Relaxed surfaces of Ir9In3Sn8K3 (P-6m2)

Miller indices refer to the conventional cell with roughly a = 5.7 Å, c = 20.0 Å. A slab's termination, or an adsorbate's site, needn't be the most stable one. Unless it was free, the lattice is the bulk crystal's, which may come from another functional.

A (0001) slab (3 In, 9 Ir, 3 K and 8 Sn atoms, net moment 0.3 μB), relaxed in r2SCAN+rVV10 with the first 12 atoms held:
23
Lattice="5.6374 0 0 -2.8187 4.8821 0 0 0 33.3092" pbc="T T F"
Ir 2.819 0.002 13.588
Ir 1.411 2.44 13.588
Ir 4.226 2.44 13.588
In 0 0 13.72
Sn 2.819 1.627 15.732
Sn 0 3.255 15.728
In 0 0 17.881
Ir -1.408 2.442 17.881
Ir 1.408 2.442 17.881
Ir 0 4.881 17.881
Sn 2.819 1.627 20.029
Sn 0 3.255 20.033
K 0 3.255 7.75
K 0 0 10.198
Sn 2.819 1.627 11.419
Sn 0 3.255 11.432
In 0 0 22.11
Ir 2.819 0.001 22.171
Ir 1.41 2.44 22.171
Ir 4.227 2.44 22.171
Sn 2.819 1.627 24.343
Sn 0 3.255 24.338
K 0 0 25.895

A (10-10) slab (9 In, 27 Ir, 9 K and 24 Sn atoms, net moment 0.2 μB), relaxed in r2SCAN+rVV10 with the first 23 atoms held:
69
Lattice="5.6374 0 0 0 20.2013 0 0 0 28.5809" pbc="T T F"
Ir 0 0 12.665
In 2.819 0 12.664
In 2.819 4.16 12.664
Ir 0 4.292 12.662
K 2.819 7.649 12.664
K 2.819 12.553 12.664
Ir 0 15.909 12.662
In 2.819 16.041 12.664
Sn 0 2.153 14.291
Sn 0 6.446 14.291
K 0 10.101 14.291
Sn 0 13.755 14.291
Sn 0 18.049 14.291
Ir 1.408 0 15.105
Ir 4.229 0 15.105
Ir 1.411 4.292 15.106
Ir 4.226 4.292 15.106
Ir 1.411 15.909 15.106
Ir 4.226 15.909 15.106
Sn 2.819 2.148 15.919
Sn 2.819 6.466 15.919
Sn 2.819 13.736 15.919
Sn 2.819 18.053 15.919
K 0 7.07 6.923
K 0 13.131 6.923
Ir 2.819 0 7.806
Ir 2.819 4.253 7.796
Ir 2.819 15.948 7.796
In 0 0 7.862
In 0 3.943 7.882
In 0 16.258 7.882
Sn 2.819 6.411 9.222
Sn 2.819 13.791 9.222
Sn 2.819 2.112 9.271
Sn 2.819 18.089 9.271
K 2.819 10.101 9.432
Ir 1.435 0 10.26
Ir 4.203 0 10.26
Ir 1.444 4.247 10.253
Ir 4.193 4.247 10.253
Ir 1.444 15.954 10.253
Ir 4.193 15.954 10.253
Sn 0 6.432 10.887
Sn 0 13.769 10.887
Sn 0 2.135 11.036
Sn 0 18.066 11.036
In 0 0 17.427
In 0 4.166 17.424
In 0 16.035 17.424
Ir 2.819 0 17.574
Ir 2.819 4.333 17.579
K 0 7.715 17.64
K 0 12.487 17.64
Ir 2.819 15.868 17.579
Sn 2.819 2.156 19.26
Sn 2.819 18.045 19.26
Sn 2.819 6.491 19.4
Sn 2.819 13.71 19.4
Ir 1.332 0 19.827
Ir 4.305 0 19.827
Ir 1.325 4.303 19.82
Ir 4.312 4.303 19.82
Ir 1.325 15.898 19.82
Ir 4.312 15.898 19.82
Sn 0 2.15 20.638
Sn 0 18.051 20.638
Sn 0 6.333 20.93
K 2.819 10.101 20.906
Sn 0 13.869 20.93

A (0001) slab (6 In, 18 Ir, 6 K and 16 Sn atoms, net moment 0.6 μB), relaxed in r2SCAN+rVV10:
46
Lattice="5.6374 0 0 0 9.7642 0 0 0 35.7613" pbc="T T F"
K 2.819 8.667 7.888
K 2.819 4.744 9.735
K 0 0.051 10.317
Sn 2.819 1.648 11.422
Sn 0 3.294 11.438
Sn 0 6.446 11.413
Sn 2.819 8.043 11.422
Ir 2.819 9.739 13.545
Ir 1.404 2.419 13.59
Ir 4.234 2.419 13.59
Ir 0 4.867 13.634
In 2.819 4.861 13.645
Ir 1.399 7.305 13.591
Ir 4.238 7.305 13.591
In 0 9.746 13.734
Sn 2.819 1.601 15.721
Sn 0 3.232 15.74
Sn 0 6.492 15.747
Sn 2.819 8.115 15.722
Ir 1.408 2.418 17.879
Ir 4.23 2.418 17.879
Ir 0 4.859 17.898
In 2.819 4.858 17.881
Ir 1.411 7.3 17.882
Ir 4.227 7.3 17.882
In 0 9.74 17.881
Ir 2.819 9.741 17.863
Sn 2.819 1.61 20.014
Sn 0 3.233 20.039
Sn 0 6.483 20.041
Sn 2.819 8.114 20.021
In 2.819 4.864 22.027
In 0 9.743 22.117
Ir 2.819 9.749 22.128
Ir 1.419 2.423 22.17
Ir 4.218 2.423 22.17
Ir 0 4.856 22.217
Ir 1.415 7.301 22.171
Ir 4.222 7.301 22.171
Sn 2.819 1.564 24.348
Sn 0 3.161 24.339
Sn 0 6.53 24.34
Sn 2.819 8.176 24.324
K 2.819 4.934 25.444
K 0 9.626 26.027
K 0 3.785 27.874

A (20-21) slab (15 In, 45 Ir, 15 K and 40 Sn atoms, net moment 0.7 μB), relaxed in r2SCAN+rVV10 with the first 40 atoms held:
115
Lattice="5.6374 0 0 2.8187 40.6964 0 0 0 27.3853" pbc="T T F"
K 5.637 9.247 11.673
Ir 1.411 3.383 11.785
Ir 4.226 3.383 11.785
In 2.819 23.6 11.769
Ir 5.637 23.731 11.783
Sn 5.637 37.587 11.82
Sn 5.637 12.875 12.112
K 2.819 27.063 12.187
Sn 2.819 1.157 12.335
Sn 5.637 17.137 12.627
K 2.819 31.932 12.775
Sn 2.819 5.443 12.853
Sn 5.637 21.412 13.143
Ir 1.411 14.915 13.179
Ir 4.226 14.915 13.179
Ir 5.637 35.264 13.176
In 2.819 35.395 13.194
Sn 2.819 12.66 13.725
Ir 1.408 19.177 13.692
Ir 4.229 19.177 13.692
Sn 5.637 25.674 13.658
In 2.819 39.525 13.693
Ir 5.637 39.525 13.694
K 5.637 29.302 14.097
In 5.637 2.959 14.192
Ir 2.819 3.09 14.206
Sn 2.819 16.946 14.243
Ir 4.226 23.438 14.209
Ir 7.048 23.438 14.209
Sn 5.637 32.931 14.535
K 5.637 6.422 14.61
Sn 2.819 21.212 14.758
Sn 5.637 37.193 15.05
K 5.637 11.291 15.199
Sn 2.819 25.498 15.276
Sn 2.819 0.77 15.567
Ir 2.819 14.623 15.6
In 5.637 14.754 15.617
Ir 4.226 34.971 15.602
Ir 7.048 34.971 15.602
K 2.82 38.283 6.31
Sn 5.639 1.688 7.588
Sn 2.819 17.883 7.671
Sn 5.638 13.727 8.134
Sn 2.819 22.067 8.42
Ir 2.819 35.853 8.386
In 5.637 35.864 8.413
Ir 1.568 15.718 8.581
Ir 4.07 15.718 8.581
Sn 2.819 26.228 8.735
Ir 2.819 40.197 8.841
In 5.638 40.033 8.923
K 2.818 6.582 8.961
Ir 1.516 19.811 9.012
Ir 4.122 19.812 9.012
Ir 5.638 3.544 9.314
Sn 5.637 17.655 9.287
K 5.641 30.009 9.254
In 2.819 3.369 9.423
Ir 4.182 24.071 9.498
Ir 7.093 24.071 9.498
Sn 2.819 33.525 9.521
K 2.819 12.321 9.638
Sn 5.638 21.847 9.81
Sn 2.818 37.816 10.081
Sn 5.637 26.193 10.287
Ir 5.637 15.089 10.676
Sn 5.637 1.329 10.783
Ir 4.196 35.555 10.799
Ir 7.078 35.555 10.798
In 2.819 15.414 10.951
Sn 5.637 5.596 11.09
Ir 5.638 19.475 11.243
Sn 5.637 33.32 11.174
Ir 4.21 39.79 11.3
Ir 7.065 39.791 11.3
In 2.819 19.462 11.388
In 5.637 18.896 16.001
Ir 2.818 18.886 16.147
Ir 4.205 39.222 16.073
Ir 7.07 39.223 16.073
Sn 2.819 5.018 16.202
Sn 2.819 32.714 16.155
In 5.637 22.93 16.437
Ir 1.378 2.798 16.601
Ir 4.26 2.798 16.6
Ir 2.819 23.297 16.707
Sn 2.818 36.949 16.807
Sn 2.819 12.182 17.107
Sn 5.638 0.532 17.293
K 5.637 26.09 17.496
Sn 2.818 16.52 17.572
Sn 5.637 4.833 17.862
Ir 1.36 14.3 17.89
Ir 4.277 14.3 17.89
K 5.638 31.397 17.884
In 5.637 34.853 17.992
K 2.82 8.335 18.148
Sn 2.818 20.742 18.094
Ir 2.819 34.536 18.05
Ir 1.309 18.57 18.376
Ir 4.328 18.57 18.376
Ir 2.818 38.931 18.483
In 5.637 38.969 18.46
Sn 5.637 12.137 18.654
Ir 4.386 22.688 18.812
Ir 6.888 22.688 18.812
In 2.819 2.489 18.989
Ir 5.637 2.501 19.004
Sn 5.637 16.315 18.959
Sn 2.818 24.709 19.194
Sn 5.637 20.51 19.697
Sn 2.82 32.831 19.831
K 2.819 28.522 20.106
K 5.625 0.076 21.062

A (10-12) slab (9 In, 27 Ir, 9 K and 24 Sn atoms, net moment 1.2 μB), relaxed in r2SCAN+rVV10 with the first 37 atoms held:
69
Lattice="5.6374 0 0 0 22.4373 0 0 0 31.4351" pbc="T T F"
Sn 0 9.552 12.176
K 0 2.637 12.448
Sn 0 18.706 12.985
Ir 1.408 20.99 13.187
Ir 4.23 20.99 13.187
Sn 2.819 0.846 13.39
Ir 0 16.063 13.517
In 2.819 16.063 13.515
Sn 2.819 8.826 13.632
Ir 1.411 11.136 13.846
Ir 4.226 11.136 13.846
Sn 0 13.417 14.044
K 0 7.053 14.583
Sn 0 0.156 14.864
K 2.819 4.137 14.981
In 2.819 19.809 15.326
Ir 0 19.929 15.382
Sn 2.819 12.713 15.511
Ir 1.408 15.001 15.713
Ir 4.229 15.001 15.713
Sn 0 17.293 15.917
Ir 2.819 10.075 16.041
In 0 10.193 16.101
Sn 2.819 7.427 16.571
K 2.819 0.513 16.844
Sn 2.819 16.581 17.381
Ir 1.411 18.865 17.582
Ir 4.226 18.865 17.582
Sn 0 21.159 17.786
In 0 13.939 17.911
Ir 2.819 13.938 17.912
Sn 0 6.701 18.028
Ir 1.408 9.012 18.242
Ir 4.23 9.012 18.242
Sn 2.819 11.293 18.439
K 2.819 4.928 18.978
Sn 2.819 20.468 19.26
Sn 2.819 12.423 7.561
Sn 0 11.344 8.888
In 0 18.216 9.223
Ir 2.819 18.211 9.154
Sn 2.819 15.69 9.404
Ir 1.54 13.352 9.695
Ir 4.097 13.352 9.695
K 2.819 9.575 9.967
K 0 6.435 10.634
In 0 21.946 10.982
Sn 0 14.977 11.099
Ir 2.819 22.141 11.058
Ir 1.466 17.173 11.356
Ir 4.172 17.173 11.356
Sn 2.819 19.565 11.359
Ir 0 12.164 11.56
In 2.819 12.343 11.901
K 0 2.419 18.036
In 0 17.812 19.658
Ir 2.819 17.753 19.772
Sn 0 10.554 20.029
Ir 1.337 12.887 19.99
Ir 4.301 12.887 19.99
Ir 0 7.971 20.364
In 2.819 8.105 20.442
Sn 2.819 15.057 20.385
K 0 21.366 21.473
Sn 0 14.518 21.618
Ir 1.358 16.79 21.798
Ir 4.279 16.79 21.798
Sn 2.819 19.056 22.237
Sn 0 18.305 23.48

A (10-12) slab (15 In, 45 Ir, 15 K and 40 Sn atoms, net moment 1.3 μB), relaxed in r2SCAN+rVV10 with the first 37 atoms held:
115
Lattice="5.6374 0 0 0 22.4373 0 0 0 40.2263" pbc="T T F"
Sn 2.819 7.427 16.571
K 2.819 0.513 16.844
Sn 2.819 16.581 17.381
Ir 1.411 18.865 17.582
Ir 4.226 18.865 17.582
Sn 0 21.159 17.786
In 0 13.939 17.911
Ir 2.819 13.938 17.912
Sn 0 6.701 18.028
Ir 1.408 9.012 18.242
Ir 4.23 9.012 18.242
Sn 2.819 11.293 18.439
K 2.819 4.928 18.978
Sn 2.819 20.468 19.26
K 0 2.012 19.376
In 0 17.685 19.722
Ir 2.819 17.804 19.777
Sn 0 10.588 19.907
Ir 1.41 12.877 20.108
Ir 4.227 12.877 20.108
Sn 2.819 15.169 20.313
Ir 0 7.951 20.437
In 2.819 8.068 20.496
Sn 0 5.303 20.967
K 0 20.825 21.24
Sn 0 14.457 21.776
Ir 1.408 16.741 21.978
Ir 4.23 16.741 21.978
Sn 2.819 19.034 22.181
Ir 0 11.814 22.308
In 2.819 11.814 22.307
Sn 2.819 4.577 22.423
Ir 1.411 6.887 22.637
Ir 4.226 6.887 22.637
Sn 0 9.168 22.835
K 0 2.803 23.374
Sn 0 18.344 23.655
Sn 2.819 12.565 7.502
Sn 0 11.408 8.854
In 0 18.23 9.234
Ir 2.819 18.233 9.15
Sn 2.819 15.722 9.405
Ir 1.55 13.383 9.689
Ir 4.088 13.383 9.689
K 2.819 9.601 9.784
K 0 6.522 10.683
In 0 21.674 10.931
Ir 2.819 22.052 10.995
Sn 0 14.991 11.103
Ir 1.467 17.167 11.369
Ir 4.171 17.167 11.369
Sn 2.819 19.512 11.395
K 0 2.406 11.479
Ir 0 12.252 11.574
In 2.819 12.328 11.912
Sn 0 9.666 12.05
Sn 0 18.722 13
Sn 2.819 0.913 13.225
Ir 1.448 20.965 13.223
Ir 4.189 20.965 13.223
Sn 2.819 8.876 13.516
Ir 0 16.107 13.528
In 2.819 16.063 13.563
Ir 1.381 11.147 13.875
Ir 4.256 11.147 13.875
Sn 0 13.449 14.024
K 0 7.161 14.571
Sn 0 0.226 14.739
K 2.819 4.176 14.725
In 2.819 19.798 15.372
Ir 0 19.989 15.389
Sn 2.819 12.712 15.529
Ir 1.409 15.01 15.711
Ir 4.229 15.01 15.711
Sn 0 17.31 15.931
Ir 2.819 10.05 16.014
In 0 10.2 16.138
K 2.819 0.496 22.482
In 2.819 15.576 24.104
Ir 0 15.697 24.189
Sn 2.819 8.419 24.31
Ir 1.426 10.736 24.489
Ir 4.212 10.736 24.489
Sn 0 13.037 24.697
Ir 2.819 5.743 24.832
In 0 5.958 24.838
Sn 2.819 3.067 25.543
K 0 21.557 25.552
K 2.819 18.642 25.794
Sn 2.819 12.293 26.16
Ir 1.433 14.602 26.358
Ir 4.204 14.602 26.358
In 0 9.713 26.564
Ir 2.819 9.636 26.705
Sn 0 16.87 26.656
Ir 1.344 4.788 26.994
Ir 4.293 4.788 26.994
Sn 0 2.35 27.05
Sn 2.819 6.978 27.256
Sn 2.819 16.076 28.175
In 0 13.512 28.412
Ir 2.819 13.415 28.553
Ir 1.308 8.627 28.72
Ir 4.329 8.627 28.72
Sn 0 6.307 28.912
K 2.819 0.796 28.979
Ir 0 3.76 29.231
In 2.819 4.046 29.237
Sn 2.819 10.747 29.186
K 0 17.042 30.312
Sn 0 10.187 30.446
Ir 1.345 12.479 30.567
Ir 4.292 12.479 30.567
Sn 2.819 14.706 31.092
Sn 0 13.932 32.325

A (10-11) slab (9 In, 27 Ir, 9 K and 24 Sn atoms, net moment 0.6 μB), relaxed in r2SCAN+rVV10 with the first 36 atoms held:
69
Lattice="5.6374 0 0 2.8187 20.7828 0 0 0 31.5303" pbc="T T F"
Sn 5.637 16.783 12.236
K 2.819 11.055 12.526
Sn 5.637 4.736 12.673
Ir 1.411 2.452 12.959
Ir 4.226 2.452 12.959
Sn 2.819 0.177 13.245
Ir 5.637 14.317 13.312
In 2.819 14.445 13.345
K 5.637 8.289 13.531
Sn 2.819 4.373 14.259
In 2.819 18.489 14.322
Ir 5.637 18.489 14.323
Sn 5.637 11.841 14.39
In 5.637 1.75 15.3
Ir 2.819 1.879 15.329
Sn 5.637 16.014 15.398
Ir 4.226 13.743 15.688
Ir 7.048 13.743 15.688
Sn 2.819 11.44 15.967
K 5.637 5.141 16.119
Sn 5.637 20.199 16.41
Ir 4.229 17.916 16.694
Ir 7.046 17.916 16.694
Sn 2.819 15.636 16.981
K 5.637 9.908 17.271
Sn 2.819 3.589 17.418
Ir 1.408 1.305 17.704
Ir 4.23 1.305 17.704
Sn 2.819 19.813 17.991
Ir 2.819 13.17 18.058
In 5.637 13.298 18.09
K 2.819 7.142 18.277
Sn 5.637 3.226 19.005
Sn 2.819 10.694 19.135
Ir 2.819 17.342 19.069
In 5.637 17.342 19.068
K 5.637 13.194 7.018
Ir 2.819 15.593 8.582
In 5.637 15.895 8.776
K 2.819 9.788 8.871
Sn 2.819 13.153 9.407
Ir 2.819 19.669 9.628
In 5.637 19.647 9.669
In 2.819 2.679 10.567
Ir 5.637 3.057 10.647
Sn 2.819 17.257 10.555
K 2.819 5.906 10.792
Sn 5.637 12.666 11.047
Ir 4.191 14.937 10.98
Ir 7.083 14.937 10.98
Sn 5.637 0.596 11.549
Ir 4.205 19.07 11.996
Ir 7.07 19.07 11.996
In 2.819 0.683 19.915
Ir 5.637 0.761 20.117
Sn 2.819 14.84 20.218
Ir 4.287 12.602 20.307
Ir 6.988 12.602 20.307
Sn 5.637 10.359 20.739
K 2.819 4.181 21.249
Sn 2.819 18.983 21.225
Ir 4.292 16.765 21.322
Ir 6.983 16.765 21.322
Sn 5.637 14.493 21.578
Ir 1.516 0.123 22.245
Ir 4.122 0.123 22.245
Sn 5.637 2.312 22.446
Sn 5.637 18.623 22.651
Sn 2.819 1.699 23.943

A (10-11) slab (15 In, 45 Ir, 15 K and 40 Sn atoms, net moment 0.7 μB), relaxed in r2SCAN+rVV10 with the first 36 atoms held:
115
Lattice="5.6374 0 0 2.8187 20.7828 0 0 0 41.0213" pbc="T T F"
Sn 2.819 15.636 16.981
K 5.637 9.908 17.271
Sn 2.819 3.589 17.418
Ir 1.408 1.305 17.704
Ir 4.23 1.305 17.704
Sn 2.819 19.813 17.991
Ir 2.819 13.17 18.058
In 5.637 13.298 18.09
K 2.819 7.142 18.277
Sn 5.637 3.226 19.005
Sn 2.819 10.694 19.135
Ir 2.819 17.342 19.069
In 5.637 17.342 19.068
In 2.819 0.603 20.045
Ir 5.637 0.732 20.074
Sn 2.819 14.868 20.144
Ir 4.23 12.596 20.433
Ir 7.045 12.596 20.433
Sn 5.637 10.293 20.713
K 2.819 3.994 20.864
Sn 2.819 19.052 21.155
Ir 4.227 16.769 21.44
Ir 7.048 16.769 21.44
Sn 5.637 14.489 21.727
K 2.819 8.761 22.017
Sn 5.637 2.443 22.164
Ir 1.411 0.158 22.45
Ir 4.226 0.158 22.45
Sn 5.637 18.666 22.736
Ir 5.637 12.024 22.803
In 2.819 12.151 22.836
K 5.637 5.995 23.022
Sn 2.819 2.079 23.75
In 2.819 16.195 23.813
Ir 5.637 16.195 23.814
Sn 5.637 9.548 23.881
K 5.637 13.37 6.917
Ir 2.819 15.697 8.566
K 2.819 9.895 8.837
In 5.637 15.994 8.794
Sn 2.819 13.252 9.321
Ir 2.819 19.644 9.622
In 5.637 19.625 9.688
K 2.819 5.801 10.335
In 2.819 2.561 10.573
Ir 5.637 2.926 10.55
Sn 2.819 17.274 10.601
Sn 5.637 12.707 10.916
Ir 4.187 14.978 10.981
Ir 7.087 14.978 10.981
Sn 5.637 0.541 11.552
Ir 4.204 19.069 12.033
Ir 7.071 19.069 12.033
Sn 5.637 16.797 12.28
Sn 5.637 4.721 12.4
K 2.819 11.304 12.418
Ir 1.369 2.399 12.969
Ir 4.269 2.399 12.969
K 5.637 8.25 13.201
Ir 5.637 14.216 13.231
Sn 2.819 0.176 13.286
In 2.819 14.478 13.388
Sn 2.819 4.409 14.021
Ir 5.637 18.49 14.344
Sn 5.637 11.823 14.378
In 2.819 18.484 14.393
In 5.637 1.725 15.335
Ir 2.819 1.98 15.317
Sn 5.637 15.998 15.378
Ir 4.227 13.746 15.675
Ir 7.048 13.746 15.675
K 5.637 5.043 15.949
Sn 2.819 11.444 15.952
Sn 5.637 20.22 16.41
Ir 4.235 17.913 16.708
Ir 7.04 17.913 16.708
In 2.819 20.255 24.776
Sn 5.637 13.724 24.887
Ir 5.637 20.406 24.852
Ir 4.215 11.439 25.166
Ir 7.059 11.439 25.166
Sn 2.819 9.113 25.44
K 5.637 2.835 25.725
Sn 5.637 17.902 25.894
Ir 4.209 15.615 26.192
Ir 7.066 15.615 26.192
Sn 2.819 13.304 26.482
K 5.637 7.505 26.724
Sn 2.819 1.286 27.044
Ir 4.196 19.784 27.192
Ir 7.078 19.784 27.192
In 5.637 10.987 27.445
Ir 2.819 10.792 27.545
Sn 2.819 17.492 27.548
In 5.637 15.018 28.427
Ir 2.819 14.962 28.582
Sn 5.637 0.885 28.657
Sn 2.819 8.257 28.703
K 2.819 4.749 28.961
In 5.637 19.064 29.359
Ir 4.313 10.22 29.725
Ir 6.961 10.22 29.725
Sn 2.819 12.436 29.701
Ir 2.819 19.218 29.671
Sn 5.637 7.961 30.239
Sn 2.819 16.585 30.726
Ir 4.311 14.371 30.754
Ir 6.964 14.371 30.754
K 2.819 1.39 30.947
Sn 5.637 12.09 31.059
Ir 4.36 18.465 31.734
Ir 6.915 18.465 31.734
Sn 5.637 16.168 32.172
Sn 2.819 20.57 32.186
Sn 5.637 19.745 33.699
